Relaxed surfaces of RbPb2BrI4 (I4/mcm)

Miller indices refer to the conventional cell with roughly a = 8.7 Å, c = 15.4 Å. A slab's termination, or an adsorbate's site, needn't be the most stable one. Unless it was free, the lattice is the bulk crystal's, which may come from another functional.

A (101) slab (8 Br, 32 I, 16 Pb and 8 Rb atoms), relaxed in r2SCAN+rVV10 with the first 26 atoms held:
64
Lattice="9.861 0 0 -2.0991 15.6816 0 0 0 31.1037" pbc="T T F"
Pb 6.669 4.887 12.977
Pb 0.689 12.728 12.977
I 3.571 4.624 13.314
I 7.452 12.465 13.314
Rb 8.97 0.441 13.651
Rb 2.99 8.282 13.651
I -0.27 6.525 13.989
I 3.611 14.366 13.989
Pb 4.04 1.307 14.326
Pb 7.92 9.148 14.326
I 6.911 2.971 15.437
I 0.931 10.812 15.437
Br 5.98 6.802 15.552
Br 0 14.643 15.552
I 1.168 2.792 15.667
I 5.049 10.633 15.667
Pb 4.04 4.455 16.778
Pb 7.92 12.296 16.778
I 2.369 7.078 17.115
I 6.25 14.919 17.115
Rb 8.97 5.322 17.452
Rb 2.99 13.163 17.452
I 4.508 1.139 17.79
I 8.389 8.979 17.79
Pb 1.41 0.876 18.127
Pb 5.291 8.717 18.127
I 4.97 0.865 7.94
I -0.949 8.767 8.015
Br 3.822 12.288 7.998
Pb 7.535 2.281 9.345
I 6.382 5.176 9.317
Pb 1.767 10.323 9.265
I 0.165 12.934 9.489
Rb 6.768 11.219 9.772
Rb 3.196 3.399 9.922
I 2.401 7.057 10.047
Pb 3.26 14.262 10.025
I 6.326 14.899 10.095
Pb -0.672 7.017 10.55
I -0.209 3.58 11.328
I 3.527 11.268 11.692
Br 6.049 2.015 11.754
Br -0.026 9.736 11.777
I 2.422 0.332 11.878
I 6.238 8.176 11.869
I 5.657 5.431 19.226
I -0.258 13.268 19.235
Br 2.03 3.748 19.35
Br 6.006 11.709 19.327
I 2.453 10.176 19.412
I 8.288 2.183 19.776
Pb 6.652 14.428 20.554
I -0.346 6.545 21.009
Pb 2.72 7.182 21.079
I 3.579 14.387 21.057
Rb 4.883 2.364 21.182
Rb -0.788 10.225 21.332
I 5.815 8.51 21.615
I 1.698 0.587 21.787
Pb 0.544 3.482 21.759
Pb 4.213 11.121 21.839
Br 2.158 9.157 23.106
I 6.93 12.678 23.089
I 3.109 4.898 23.164

A (001) slab (4 Br, 16 I, 8 Pb and 4 Rb atoms), relaxed in r2SCAN+rVV10 with the first 10 atoms held:
32
Lattice="8.7487 0 0 0 8.7487 0 0 0 31.2582" pbc="T T F"
I 3.02 1.354 13.934
I 7.395 3.02 13.934
I 1.354 5.728 13.934
I 5.728 7.395 13.934
Rb 0 0 15.629
Rb 4.374 4.374 15.629
I 5.728 1.354 17.324
I 1.354 3.02 17.324
I 7.395 5.728 17.324
I 3.02 7.395 17.324
Rb 0 0 8.401
I 3.04 1.423 9.615
I 7.326 3.04 9.615
I 1.423 5.709 9.615
I 5.709 7.326 9.615
Br 0 0 11.821
Pb 5.778 1.458 11.789
Pb 1.458 2.971 11.789
Pb 7.29 5.778 11.789
Pb 2.971 7.29 11.789
Br 4.374 4.374 11.903
Br 0 0 19.356
Br 4.374 4.374 19.437
Pb 2.916 1.404 19.469
Pb 7.345 2.916 19.469
Pb 1.404 5.833 19.469
Pb 5.833 7.345 19.469
I 5.797 1.334 21.643
I 1.334 2.951 21.643
I 7.414 5.797 21.643
I 2.951 7.414 21.643
Rb 4.374 4.374 22.857

A (100) slab (6 Br, 24 I, 12 Pb and 6 Rb atoms), relaxed in r2SCAN+rVV10 with the first 16 atoms held:
48
Lattice="8.7487 0 0 0 15.3582 0 0 0 27.6691" pbc="T T F"
Br 4.374 0 12.324
Rb 4.374 3.84 12.324
Br 4.374 7.679 12.324
Rb 4.374 11.519 12.324
Pb 7.338 0 13.735
I 1.354 2.145 13.678
I 7.395 5.534 13.678
Pb 1.411 7.679 13.735
I 7.395 9.824 13.678
I 1.354 13.214 13.678
Pb 2.964 0 15.288
I 5.728 2.145 15.345
I 3.02 5.534 15.345
Pb 5.785 7.679 15.288
I 3.02 9.824 15.345
I 5.728 13.214 15.345
Br 8.436 0 7.972
Br 0.313 7.679 7.972
Rb 0 3.84 8.092
Rb 0 11.519 8.092
I 3.091 2.16 9.12
I 5.658 5.519 9.12
I 5.658 9.839 9.12
I 3.091 13.199 9.12
Pb 5.665 0 9.64
Pb 3.084 7.679 9.64
Pb 1.306 0 10.484
Pb 7.442 7.679 10.484
I 7.365 2.179 11.015
I 1.383 5.5 11.015
I 1.383 9.858 11.015
I 7.365 13.18 11.015
Br 0.013 0 16.68
Br 8.735 7.679 16.68
Rb 0 3.84 16.79
Rb 0 11.519 16.79
Pb 5.77 0 18.044
Pb 2.979 7.679 18.044
I 3.056 2.048 18.172
I 5.693 5.631 18.172
I 5.693 9.727 18.172
I 3.056 13.31 18.172
Pb 0.959 0 19.424
Pb 7.789 7.679 19.424
I 7.313 2.117 19.749
I 1.436 5.562 19.749
I 1.436 9.796 19.749
I 7.313 13.242 19.749

A (112) slab (6 Br, 24 I, 12 Pb and 6 Rb atoms), relaxed in r2SCAN+rVV10 with the first 20 atoms held:
48
Lattice="9.861 0 0 0 12.3725 0 0 0 30.3524" pbc="T T F"
I 3.571 9.279 12.34
Br 5.98 0 12.767
Br 5.98 6.186 12.767
I 8.389 3.093 13.195
Pb 5.291 3.093 13.623
I 2.369 1.178 13.831
I 2.369 5.008 13.831
I 6.911 9.279 15.031
Rb 8.97 0 15.176
Rb 8.97 6.186 15.176
Pb 4.04 7.284 15.176
Pb 4.04 11.274 15.176
I 1.168 9.279 15.322
I 5.71 1.178 16.522
I 5.71 5.008 16.522
Pb 2.788 3.093 16.73
I 9.551 3.093 17.157
Br 2.099 0 17.585
Br 2.099 6.186 17.585
I 4.508 9.279 18.013
Br 9.721 12.356 8.012
I 2.305 9.156 8.315
I 6.429 7.342 8.94
Pb 9.327 9.661 8.988
I 6.124 11.258 9.071
I 0.527 3.463 9.564
Rb 2.84 0.151 10.097
Pb 8.05 1.074 10.202
Rb 3.105 6.164 10.307
I 5.111 3.068 10.404
Pb 7.868 5.145 10.63
I 9.674 7.399 11.636
I 9.643 11.248 11.725
Pb 6.557 9.384 11.811
Pb 1.522 9.384 18.541
I 8.297 11.248 18.628
I 8.266 7.399 18.716
Pb 0.211 5.145 19.723
I 2.968 3.068 19.949
Rb 4.975 6.164 20.045
Pb 0.029 1.074 20.151
Rb 5.239 0.151 20.256
I 7.552 3.463 20.788
I 1.955 11.258 21.281
I 1.65 7.342 21.412
Pb 8.613 9.661 21.364
I 5.774 9.156 22.038
Br 8.219 12.356 22.34

A (102) slab (8 Br, 32 I, 16 Pb and 8 Rb atoms), relaxed in r2SCAN+rVV10 with the first 28 atoms held:
64
Lattice="8.7487 0 0 0 23.2816 0 0 0 26.418" pbc="T T F"
I 7.395 5.921 11.048
I 1.354 17.562 11.048
I 3.02 0.397 11.386
I 5.728 12.038 11.386
Rb 0 2.533 11.766
Br 4.374 8.353 11.766
Rb 0 14.174 11.766
Br 4.374 19.994 11.766
I 3.02 4.669 12.147
I 5.728 16.309 12.147
I 1.354 10.786 12.485
I 7.395 22.426 12.485
Pb 1.411 7.293 12.697
Pb 7.338 18.934 12.697
Pb 5.785 6.126 13.721
Pb 2.964 17.767 13.721
I 5.728 2.633 13.933
I 3.02 14.274 13.933
I 7.395 8.75 14.271
I 1.354 20.391 14.271
Br 0 5.066 14.652
Rb 4.374 10.886 14.652
Br 0 16.707 14.652
Rb 4.374 22.527 14.652
I 1.354 1.381 15.032
I 7.395 13.022 15.032
I 3.02 7.498 15.37
I 5.728 19.139 15.37
I 5.568 9.213 8.044
I 3.18 20.854 8.044
Pb 2.738 1.164 8.363
I 1.337 3.758 8.411
Pb 6.011 12.805 8.363
I 7.411 15.399 8.411
I 5.608 2.223 8.814
I 3.14 13.864 8.814
Rb 4.374 5.779 8.994
Br 0.044 11.518 8.955
Rb 4.375 17.42 8.994
Br 8.705 23.158 8.955
I 1.371 7.921 9.206
I 7.378 19.561 9.206
Pb 2.915 10.519 9.87
Pb 5.833 22.16 9.87
Pb 7.417 9.409 10.533
Pb 1.331 21.05 10.533
Pb 3.043 4.01 15.885
Pb 5.706 15.651 15.885
Pb 7.29 2.9 16.548
Pb 1.459 14.541 16.548
I 5.745 5.498 17.212
I 3.003 17.139 17.212
Rb -0.001 7.64 17.424
Rb 0.001 19.28 17.424
Br 4.418 1.901 17.463
Br 4.33 13.542 17.463
I 1.234 11.196 17.604
I 7.515 22.837 17.604
I 5.712 9.66 18.007
I 3.037 21.301 18.007
Pb 1.637 0.614 18.055
Pb 7.112 12.255 18.055
I 1.194 4.206 18.374
I 7.555 15.847 18.374

A (103) slab (12 Br, 48 I, 24 Pb and 12 Rb atoms), relaxed in r2SCAN+rVV10 with the first 38 atoms held:
96
Lattice="15.8214 0 0 4.8377 16.8153 0 0 0 29.2807" pbc="T T F"
Rb 10.428 1.552 12.431
I 14.131 1.895 12.369
Rb 12.847 9.959 12.431
I 16.55 10.303 12.369
I 7.475 3.81 12.494
I 9.894 12.218 12.494
Pb 1.659 0.991 12.823
Pb 4.078 9.398 12.823
I 13.958 6.497 13.21
I 16.377 14.904 13.21
Br 1.308 4.175 13.536
Br 3.727 12.583 13.536
I 4.48 1.854 13.861
I 6.899 10.262 13.861
Pb 16.779 7.36 14.248
Pb 19.198 15.768 14.248
I 10.963 4.541 14.578
Rb 8.01 6.799 14.64
I 13.382 12.948 14.578
Rb 10.428 15.207 14.64
I 4.307 6.455 14.703
I 6.726 14.863 14.703
Pb 14.281 3.527 15.033
Pb 16.7 11.935 15.033
I 8.371 0.734 15.419
I 10.79 9.142 15.419
Br 12.292 1.015 15.745
Br 14.711 9.423 15.745
I 0.391 1.296 16.071
I 2.81 9.704 16.071
Pb 12.721 6.911 16.457
Pb 15.14 15.319 16.457
Rb 3.172 3.639 16.85
I 6.874 3.983 16.787
Rb 5.591 12.047 16.85
I 9.293 12.391 16.787
I 16.04 5.898 16.912
I 18.459 14.305 16.912
I 7.995 7.99 7.83
I 10.454 16.471 7.818
Rb 6.912 16.215 8.316
Pb 11.452 7.511 8.747
I 7.763 12.784 8.694
I 5.34 4.422 8.767
Pb 13.854 15.918 8.778
Br 8.501 2.167 9.145
Br 10.837 10.595 9.127
I 11.602 4.508 9.341
I 14.267 8.199 9.384
I 13.958 12.88 9.405
I 16.695 16.528 9.372
Pb 8.084 5.344 9.872
Pb 10.585 13.584 9.861
I 2.251 2.451 10.118
I 4.763 10.794 10.156
Pb 5.907 1.601 10.291
Rb 15.222 4.786 10.333
Pb 8.179 9.834 10.257
Rb 17.623 13.078 10.315
I 4.604 15.38 10.944
I 2.267 7.057 10.989
Br 8.523 15.669 11.337
Br 6.225 7.25 11.409
I 10.145 7.607 11.569
I 12.536 15.999 11.578
Pb 4.199 4.898 12.004
Pb 6.59 13.202 12.033
Pb 12.623 11.446 17.238
Pb 10.22 3.183 17.286
I 4.237 0.188 17.703
I 6.623 8.614 17.711
Br 9.765 6.231 17.87
Br 12.281 14.587 17.95
I 13.013 3.964 18.294
I 15.455 12.258 18.333
Rb 14.215 0.514 18.933
Pb 7.042 1.265 18.996
Rb 16.625 8.821 18.979
Pb 9.465 9.481 19.023
I 12.882 8.468 19.122
I 10.574 0.047 19.167
Pb 7.166 5.595 19.414
Pb 9.443 13.932 19.41
I 1.022 2.88 19.887
I 3.411 11.273 19.919
I 6.187 15.134 19.855
I 3.775 6.744 19.957
Br 5.155 3.129 20.147
Br 7.607 11.529 20.139
Pb 3.061 0.826 20.498
I 9.02 3.367 20.516
Pb 5.479 9.224 20.538
I 11.38 11.739 20.592
Rb 13.942 14.177 20.965
I 8.645 7.81 21.448
I 11.085 16.286 21.466

A (110) slab (4 Br, 16 I, 8 Pb and 4 Rb atoms), relaxed in r2SCAN+rVV10 with the first 12 atoms held:
32
Lattice="9.861 0 0 -2.0991 9.635 0 0 0 28.2725" pbc="T T F"
Pb 1.94 2.409 12.141
I 7.492 5.881 12.221
I 4.151 8.572 12.221
I 8.93 2.263 14.136
I 4.812 2.554 14.136
I 1.472 5.245 14.136
Pb 4.57 5.673 14.136
Pb 7.073 8.78 14.136
I 0.31 9.207 14.136
Pb 1.94 2.409 16.131
I 7.492 5.881 16.051
I 4.151 8.572 16.051
I 6.433 4.557 8.023
I 3.083 7.256 8.023
Pb 3.365 4.178 8.356
I 3.711 1.22 9.833
I 0.402 3.886 9.833
Pb 5.775 7.169 9.978
Rb 7.043 2.373 10.969
Rb 0.819 7.387 10.969
Br 3.961 4.917 11.06
Br 7.752 9.623 11.111
Br 3.891 4.83 17.162
Br 7.682 9.535 17.212
Rb 6.699 2.445 17.304
Rb 0.963 7.065 17.304
Pb 5.868 7.284 18.294
I 3.479 0.931 18.439
I 0.169 3.597 18.439
Pb 0.515 0.64 19.916
I 7.308 0.26 20.25
I -1.302 7.196 20.25

A (114) slab (8 Br, 32 I, 16 Pb and 8 Rb atoms), relaxed in r2SCAN+rVV10 with the first 38 atoms held:
64
Lattice="12.3725 0 0 6.1863 14.5619 0 0 0 32.5935" pbc="T T F"
I 9.279 13.225 12.222
I 9.279 6.182 12.604
Pb 1.098 1.421 13.034
Pb 5.088 1.421 13.034
I 15.466 11.223 13.465
I 3.093 4.179 13.847
Pb 15.466 14.288 14.086
I 7.365 9.596 14.475
I 11.194 9.596 14.475
Rb 6.186 6.074 14.666
Rb 12.373 6.074 14.666
Br 6.186 13.355 14.666
Br 12.373 13.355 14.666
I 7.365 2.552 14.857
I 11.194 2.552 14.857
Pb 9.279 12.422 15.245
I 15.466 7.969 15.484
I 3.093 0.926 15.866
Pb 5.088 10.727 16.297
Pb 13.471 10.727 16.297
I 9.279 5.967 16.727
I 15.466 13.485 17.109
Pb 9.279 9.032 17.349
I 5.008 4.34 17.737
I 13.551 4.34 17.737
Rb 6.186 0.818 17.928
Rb 12.373 0.818 17.928
Br 6.186 8.099 17.928
Br 12.373 8.099 17.928
I 7.365 11.858 18.119
I 11.194 11.858 18.119
Pb 3.093 7.166 18.507
I 9.279 2.713 18.747
I 15.466 10.231 19.129
Pb 7.284 5.471 19.559
Pb 11.274 5.471 19.559
I 3.093 0.711 19.989
I 9.279 8.229 20.372
I 13.595 5.507 7.949
Rb 12.318 2.172 8.403
I 9.291 4.017 8.838
Pb 11.333 6.303 10.005
I 3.086 1.958 10.124
Pb 2.914 4.942 10.823
I 7.266 0.296 11.113
I 11.2 0.328 11.225
Br 12.454 4.114 11.436
Br 6.08 4.09 11.498
I 13.625 7.86 11.506
Rb 12.409 11.437 11.674
Pb 8.836 3.201 11.836
Pb 3.537 3.692 20.758
Rb 6.15 10.017 20.92
Br 6.292 2.802 21.095
I 17.306 13.594 21.088
Br 12.291 2.778 21.158
I 13.545 6.565 21.369
I 5.107 6.597 21.48
Pb 9.459 1.95 21.771
I 9.287 4.934 22.47
Pb 1.04 0.589 22.589
I 3.082 2.876 23.755
Rb 12.427 4.721 24.191
I 11.15 1.385 24.645

A (100) slab (6 Br, 24 I, 12 Pb and 6 Rb atoms), relaxed in r2SCAN+rVV10 with the first 20 atoms held:
48
Lattice="8.7487 0 0 0 15.3582 0 0 0 29.023" pbc="T T F"
Br 4.374 0 12.324
Rb 4.374 3.84 12.324
Br 4.374 7.679 12.324
Rb 4.374 11.519 12.324
Pb 7.338 0 13.735
I 1.354 2.145 13.678
I 7.395 5.534 13.678
Pb 1.411 7.679 13.735
I 7.395 9.824 13.678
I 1.354 13.214 13.678
Pb 2.964 0 15.288
I 5.728 2.145 15.345
I 3.02 5.534 15.345
Pb 5.785 7.679 15.288
I 3.02 9.824 15.345
I 5.728 13.214 15.345
Br 0 0 16.699
Rb 0 3.84 16.699
Br 0 7.679 16.699
Rb 0 11.519 16.699
Br 8.431 0.094 7.96
Rb 8.689 3.435 8.081
I 3.135 2.181 9.141
I 3.134 13.162 9.138
I 5.852 5.617 9.201
I 5.844 9.828 9.289
Pb 3.441 7.811 9.597
Pb 5.641 15.28 9.632
Pb 1.287 15.264 10.385
I 1.311 5.656 10.742
I 1.321 9.75 10.848
Pb 7.379 7.723 11.017
I 7.404 13.179 11.001
I 7.319 2.173 11.076
I 2.945 2.173 17.947
Pb 3.005 7.723 18.006
I 3.03 13.179 18.022
I 5.695 9.75 18.175
I 5.686 5.656 18.281
Pb 5.661 15.264 18.638
Pb 7.815 7.811 19.426
Pb 1.267 15.28 19.391
I 1.469 9.828 19.734
I 1.478 5.617 19.822
I 7.509 2.181 19.882
I 7.508 13.162 19.885
Rb 4.314 3.435 20.942
Br 4.057 0.094 21.063

A (211) slab (12 Br, 48 I, 24 Pb and 12 Rb atoms), relaxed in r2SCAN+rVV10 with the first 38 atoms held:
96
Lattice="15.8214 0 0 2.2211 19.5965 0 0 0 27.2743" pbc="T T F"
Br 13.403 0.274 11.741
I 5.591 2.335 11.684
Br 14.513 10.072 11.741
I 6.701 12.134 11.684
I 6.504 8.011 11.799
I 7.614 17.809 11.799
I 1.502 0.102 12.135
I 2.612 9.9 12.135
I 12.674 6.647 12.406
I 13.785 16.445 12.406
Rb 16.377 6.852 12.689
Rb 17.487 16.65 12.689
I 8.585 4.414 12.858
I 9.696 14.212 12.858
Pb 9.325 7.448 13.026
Pb 10.435 17.246 13.026
Br 2.419 3.632 13.637
Pb 5.267 5.262 13.575
Br 3.529 13.43 13.637
Pb 6.378 15.06 13.575
Pb 15.392 2.002 13.699
Pb 16.503 11.8 13.699
Pb 12.445 9.613 14.248
Pb 13.555 19.412 14.248
I 12.074 2.85 14.417
I 13.184 12.648 14.417
Rb 4.282 0.411 14.585
Rb 5.393 10.209 14.585
I 7.985 0.616 14.868
I 9.095 10.414 14.868
I 3.336 7.161 15.139
I 4.447 16.96 15.139
Br 7.257 6.989 15.533
I 15.266 9.05 15.476
Br 8.367 16.787 15.533
I 16.377 18.848 15.476
I 15.068 4.928 15.59
I 16.179 14.726 15.59
I 12.591 1.184 7.925
I 13.768 10.982 7.949
I 2.543 1.073 8.089
I 3.603 10.272 8.135
Br 5.919 13.321 8.094
I 8.444 3.098 8.194
I 9.852 12.872 8.277
Rb 7.479 10.082 8.773
Rb 6.702 0.007 9.002
I 16.772 17.149 9.032
I 15.747 7.336 9.06
Pb 15.263 0.492 9.351
Pb 16.572 10.285 9.409
Br 9.575 6.702 9.806
Pb 12.851 8.579 9.818
Pb 7.901 14.46 9.84
Br 10.906 16.731 9.817
Pb 13.684 18.24 9.861
Pb 7.184 5.01 10.113
Pb 3.946 12.785 10.336
Rb 11.48 3.634 10.435
I 3.646 5.82 10.495
Rb 12.622 13.331 10.642
Pb 2.654 2.859 10.652
I 4.636 15.783 10.784
I 16.424 13.424 10.885
I 15.24 3.644 10.957
I 10.589 10.199 11.337
I 9.581 0.578 11.396
I 11.079 6.685 15.879
I 12.292 16.661 15.938
I 5.42 3.62 16.318
I 6.456 13.436 16.389
I 2.422 11.077 16.491
Pb 2.184 4.404 16.622
Rb 10.258 13.529 16.633
I 1.191 1.443 16.779
Rb 9.179 3.629 16.84
Pb 3.113 14.075 16.939
Pb 13.475 2.253 17.161
Pb 9.197 8.62 17.413
Pb 14.98 12.399 17.434
Br 11.084 0.561 17.469
Br 11.974 10.129 17.457
Pb 10.029 18.281 17.457
Pb 5.396 6.772 17.924
Pb 6.308 16.575 17.865
I 6.108 9.711 18.243
I 7.133 19.524 18.214
Rb 13.958 7.256 18.273
Rb 15.401 16.778 18.501
I 13.028 13.987 18.997
I 12.215 4.165 19.08
I 3.456 16.588 19.139
I 2.294 6.191 19.185
Br 16.962 13.539 19.18
I 8.068 6.08 19.349
I 9.112 15.878 19.326

A (114) slab (8 Br, 32 I, 16 Pb and 8 Rb atoms), relaxed in r2SCAN+rVV10 with the first 26 atoms held:
64
Lattice="12.3725 0 0 6.1863 14.5619 0 0 0 28.9492" pbc="T T F"
Pb 9.279 0.933 12.264
I 7.365 10.803 12.652
I 11.194 10.803 12.652
Br 0 0 12.843
Br 6.186 0 12.843
Rb 6.186 7.281 12.843
Rb 12.373 7.281 12.843
I 7.365 3.759 13.034
I 11.194 3.759 13.034
Pb 9.279 13.629 13.423
I 15.466 9.176 13.662
I 3.093 2.132 14.044
Pb 5.088 11.934 14.475
Pb 13.471 11.934 14.475
I 9.279 7.174 14.905
I 9.279 0.13 15.287
Pb 9.279 10.239 15.527
I 5.008 5.547 15.915
I 13.551 5.547 15.915
Rb 6.186 2.025 16.106
Rb 12.373 2.025 16.106
Br 6.186 9.306 16.106
Br 12.373 9.306 16.106
I 7.365 13.065 16.297
I 11.194 13.065 16.297
Pb 15.466 8.373 16.685
I 9.596 10.719 8.247
Pb 10.842 8.007 8.337
I 3.031 3.164 8.385
Pb 3.532 6.435 9.157
I 11.233 1.376 9.346
I 7.389 1.468 9.328
Br 12.153 5.153 9.469
I 13.393 8.953 9.522
Br 6.166 5.198 9.578
Rb 6.289 12.414 9.642
I 5.092 8.973 9.711
Rb 12.352 12.61 9.755
I 9.236 14.401 10.392
Pb 9.545 4.288 10.473
Pb 1.2 2.586 10.922
Pb 5.16 2.772 10.947
I 9.284 7.401 10.857
I 15.494 12.458 11.574
I 3.043 5.469 11.967
I 9.33 3.837 16.982
I 15.437 11.409 17.375
Pb 7.212 6.534 18.002
Pb 11.172 6.72 18.027
I 3.088 1.905 18.092
Pb 2.827 5.017 18.476
I 9.322 9.467 18.557
I 7.281 0.333 19.238
Rb 6.207 11.257 19.194
Rb 12.27 11.454 19.308
I 11.352 0.352 19.427
Br 6.206 4.108 19.371
Br 12.592 4.152 19.48
I 4.983 7.838 19.622
I 13.512 7.929 19.603
Pb 8.84 2.87 19.792
Pb 1.531 1.299 20.612
I 9.342 6.142 20.564
I 8.962 13.149 20.702

A (102) slab (8 Br, 32 I, 16 Pb and 8 Rb atoms), relaxed in r2SCAN+rVV10 with the first 36 atoms held:
64
Lattice="8.7487 0 0 0 23.2816 0 0 0 31.7655" pbc="T T F"
Pb 2.964 4.006 12.485
Pb 5.785 15.646 12.485
Pb 7.338 2.838 13.509
Pb 1.411 14.479 13.509
I 1.354 10.987 13.721
I 7.395 22.627 13.721
I 5.728 5.463 14.059
I 3.02 17.104 14.059
Br 4.374 1.778 14.44
Rb 0 7.599 14.44
Br 4.374 13.419 14.44
Rb 0 19.239 14.44
I 5.728 9.734 14.821
I 3.02 21.375 14.821
I 1.354 4.21 15.159
I 7.395 15.851 15.159
Pb 1.411 0.718 15.37
Pb 7.338 12.359 15.37
Pb 2.964 11.192 16.395
Pb 5.785 22.832 16.395
I 3.02 7.699 16.607
I 5.728 19.34 16.607
I 7.395 2.175 16.945
I 1.354 13.816 16.945
Rb 4.374 4.311 17.326
Br 0 10.131 17.326
Rb 4.374 15.952 17.326
Br 0 21.772 17.326
I 7.395 6.447 17.706
I 1.354 18.087 17.706
I 3.02 0.923 18.044
I 5.728 12.564 18.044
Pb 5.785 9.071 18.256
Pb 2.964 20.712 18.256
Pb 1.411 7.904 19.281
Pb 7.338 19.545 19.281
I 7.266 5.935 7.895
Rb 0.044 2.798 8.824
I 3.034 4.921 8.866
Pb 0.929 7.173 9.658
Pb 5.753 6.044 10.695
I 5.74 2.671 10.807
I 2.875 14.324 10.796
I 7.277 8.783 11.072
Br 0.054 5.193 11.537
Br 7.951 17.223 11.61
Rb 4.383 11.235 11.721
I 1.379 1.473 11.85
I 3.103 7.682 11.943
I 7.439 13.067 11.898
I 1.271 4.228 19.822
I 2.995 10.436 19.916
I 5.684 22.124 19.868
Rb 8.74 0.674 20.044
Br 4.32 6.717 20.229
Br 5.172 17.968 20.156
I 5.846 3.126 20.693
I 7.383 9.239 20.959
I 1.499 20.867 20.97
Pb 7.37 5.866 21.07
Pb 3.445 4.737 22.107
I 1.34 6.988 22.899
Rb 4.33 9.112 22.941
I 5.857 5.975 23.87

A (213) slab (16 Br, 64 I, 32 Pb and 16 Rb atoms), relaxed in r2SCAN+rVV10 with the first 34 atoms held:
128
Lattice="19.5627 0 0 -3.9125 19.3299 0 0 0 28.4358" pbc="T T F"
Br 11.738 8.477 12.664
Br 9.781 18.142 12.664
Rb 5.869 4.239 13.441
Rb 3.913 13.904 13.441
I 0.14 6.405 13.485
I -1.817 16.07 13.485
Pb 5.933 9.282 13.717
Pb 3.976 18.947 13.717
I 15.045 6.688 13.855
I 13.088 16.353 13.855
I 13.834 2.524 13.989
I 11.877 12.189 13.989
I 8.431 6.858 14.077
I 6.474 16.523 14.077
Br 0 0 14.218
Pb 1.325 9.626 14.167
Br -1.956 9.665 14.218
Pb -0.631 19.291 14.167
Pb 16.281 0.039 14.269
Pb 14.325 9.704 14.269
I 9.176 2.807 14.359
I 3.773 7.141 14.447
I 7.22 12.472 14.359
I 1.817 16.806 14.447
I 2.562 2.977 14.581
I 0.606 12.642 14.581
Pb 11.674 0.383 14.719
Pb 9.718 10.048 14.719
I 17.467 3.26 14.951
Rb 11.738 5.426 14.995
I 15.51 12.925 14.951
Rb 9.781 15.091 14.995
Br 5.869 1.188 15.772
Br 3.913 10.853 15.772
Br 13.962 4.54 7.986
I 3.205 7.995 8.046
Pb 17.089 4.73 8.141
Pb 15.586 14.485 8.107
I 1.244 17.666 8.069
I 18.789 2.275 8.187
I -2.377 12.008 8.227
I 16.239 7.924 8.398
I 14.017 17.438 8.396
I 11.38 8.041 8.563
I 9.541 17.813 8.687
Pb 5.329 5.622 8.842
Pb 3.349 15.227 8.856
Rb 7.852 0.695 8.966
Rb 5.833 10.326 9.016
Br -0.054 6.092 9.633
Br -2.038 15.802 9.703
I 7.866 4.176 9.935
I 5.913 13.852 9.932
Pb 13.779 6.601 9.999
Rb 13.682 1.865 10.284
Rb 11.744 11.227 10.438
I 3.397 4.275 10.631
Pb 11.832 16.808 10.583
I 1.388 13.984 10.683
I 14.075 14.06 10.7
I 2.075 0.153 10.765
I 0.112 9.828 10.836
Br 5.971 7.401 10.888
Br 3.961 17.053 10.875
Pb 2.17 7.391 10.971
Pb 0.433 17.201 11.04
I 16.277 4.472 11.05
Pb 9.559 7.067 11.112
Pb 7.612 16.724 11.095
I 16.954 0.48 11.305
I 15.038 10.074 11.337
I 9.755 14.401 11.26
I 10.443 0.509 11.429
I 11.585 4.699 11.4
Pb 17.477 7.657 11.47
I 8.46 10.216 11.455
Pb 15.594 17.421 11.611
I 5.745 0.878 11.815
Rb 0.034 3.063 11.804
Rb -2.033 12.705 11.828
I 3.778 10.571 11.88
Rb 17.573 6.602 16.632
I 11.862 8.787 16.621
Rb 15.727 16.29 16.608
I 9.916 18.424 16.556
Pb -1.9 11.574 16.825
Pb 0.129 2.007 16.965
I 6.021 4.966 17.036
I 7.163 9.156 17.007
I 5.234 18.779 16.981
I 0.652 9.185 17.13
I -1.345 18.921 17.099
I 3.939 14.594 17.176
Pb 8.048 2.598 17.323
Pb 6.081 12.27 17.34
I 1.33 5.193 17.385
Pb 13.261 11.794 17.396
Br 11.635 2.264 17.548
Pb 15.437 2.274 17.465
Br 9.732 11.941 17.56
I 13.582 19.167 17.6
I 15.532 9.512 17.671
I -0.381 14.935 17.736
I 14.209 5.39 17.805
I 12.306 15.011 17.753
Pb 1.862 12.187 17.853
Rb 1.949 17.768 17.998
Rb 3.925 7.8 18.151
Pb 3.827 3.064 18.436
I 9.741 5.489 18.501
I 7.781 15.143 18.504
Br 15.732 13.193 18.732
Br 17.661 3.573 18.803
Rb 7.861 18.669 19.419
Rb 9.754 8.97 19.47
Pb 12.277 4.043 19.594
Pb 10.345 13.768 19.58
I 4.153 11.182 19.749
I 6.226 1.624 19.872
I 1.367 1.741 20.038
I -0.323 11.557 20.04
I -1.183 7.39 20.249
I 16.071 16.987 20.208
Pb 0.518 4.935 20.295
Pb -1.892 14.51 20.329
I 14.401 1.67 20.39
Br 3.645 5.125 20.45
I 12.45 11.329 20.367
